Relaxed crystal structures

Tb2Pt9Ge3 (C2/c), relaxed in r2SCAN:
{"group": "C2/c", "cell": {"a": 13.41, "b": 7.791, "c": 10.073, "beta": 116.74}, "sites": [["Tb", "8f", 0.169, 0.0852, 0.2515], ["Pt", "4e", 0, 0.3652, 0.25], ["Pt", "8f", 0.0602, 0.0833, 0.9249], ["Pt", "8f", 0.1053, 0.3076, 0.7416], ["Pt", "8f", 0.1125, 0.4111, 0.0774], ["Pt", "8f", 0.2222, 0.419, 0.421], ["Ge", "4c", 0.25, 0.25, 0], ["Ge", "8f", 0.09, 0.2281, 0.4974]]}

TlPrTe4 (P4/nbm), relaxed in r2SCAN:
{"group": "P4/nbm", "origin": 2, "cell": {"a": 6.98, "c": 8.697}, "sites": [["Tl", "2a", 0.25, 0.25, 0], ["Pr", "2b", 0.25, 0.25, 0.5], ["Te", "8m", 0.1084, 0.8916, 0.2778]]}

Nd2GaTe (Cmcm), relaxed in r2SCAN:
{"group": "Cmcm", "cell": {"a": 4.533, "b": 24.011, "c": 4.323}, "sites": [["Nd", "4c", 0, 0.0611, 0.25], ["Nd", "4c", 0, 0.3303, 0.25], ["Ga", "4c", 0, 0.464, 0.25], ["Te", "4c", 0, 0.193, 0.25]]}

Nd2GaTe (R-3m), relaxed in r2SCAN:
{"group": "R-3m", "cell": {"a": 4.258, "c": 23.319}, "sites": [["Nd", "6c", 0, 0, 0.2543], ["Ga", "3a", 0, 0, 0], ["Te", "3b", 0, 0, 0.5]]}

Nd2InTe (R-3m), relaxed in r2SCAN:
{"group": "R-3m", "cell": {"a": 4.325, "c": 24.107}, "sites": [["Nd", "6c", 0, 0, 0.2492], ["In", "3a", 0, 0, 0], ["Te", "3b", 0, 0, 0.5]]}

Nb3Sb2Te5 (I-43m), relaxed in r2SCAN:
{"group": "I-43m", "cell": {"a": 9.894}, "sites": [["Nb", "12e", 0.3429, 0, 0], ["Sb", "8c", 0.1657, 0.1657, 0.1657], ["Te", "8c", 0.3366, 0.3366, 0.3366], ["Te", "12d", 0.25, 0.5, 0]]}

Nb3Sb2Te5 (P42/mnm), relaxed in r2SCAN:
{"group": "P4_2/mnm", "cell": {"a": 9.901, "c": 9.889}, "sites": [["Nb", "4e", 0, 0, 0.3428], ["Nb", "8i", 0.3426, -0.003, 0], ["Sb", "8j", 0.1627, 0.1627, 0.1601], ["Te", "8j", 0.3342, 0.3342, 0.3314], ["Te", "4d", 0, 0.5, 0.25], ["Te", "8i", 0.2499, 0.4991, 0]]}

Cu3AsTe4 (I-42m), relaxed in r2SCAN:
{"group": "I-42m", "cell": {"a": 5.99, "c": 11.811}, "sites": [["Cu", "2a", 0, 0, 0], ["Cu", "4d", 0, 0.5, 0.25], ["As", "2b", 0, 0, 0.5], ["Te", "8i", 0.2403, 0.2403, 0.1319]]}

TlPrTe4 (P4/nbm), relaxed in r2SCANh:
{"group": "P4/nbm", "origin": 2, "cell": {"a": 6.976, "c": 8.697}, "sites": [["Tl", "2a", 0.25, 0.25, 0], ["Pr", "2b", 0.25, 0.25, 0.5], ["Te", "8m", 0.1093, 0.8907, 0.2786]]}
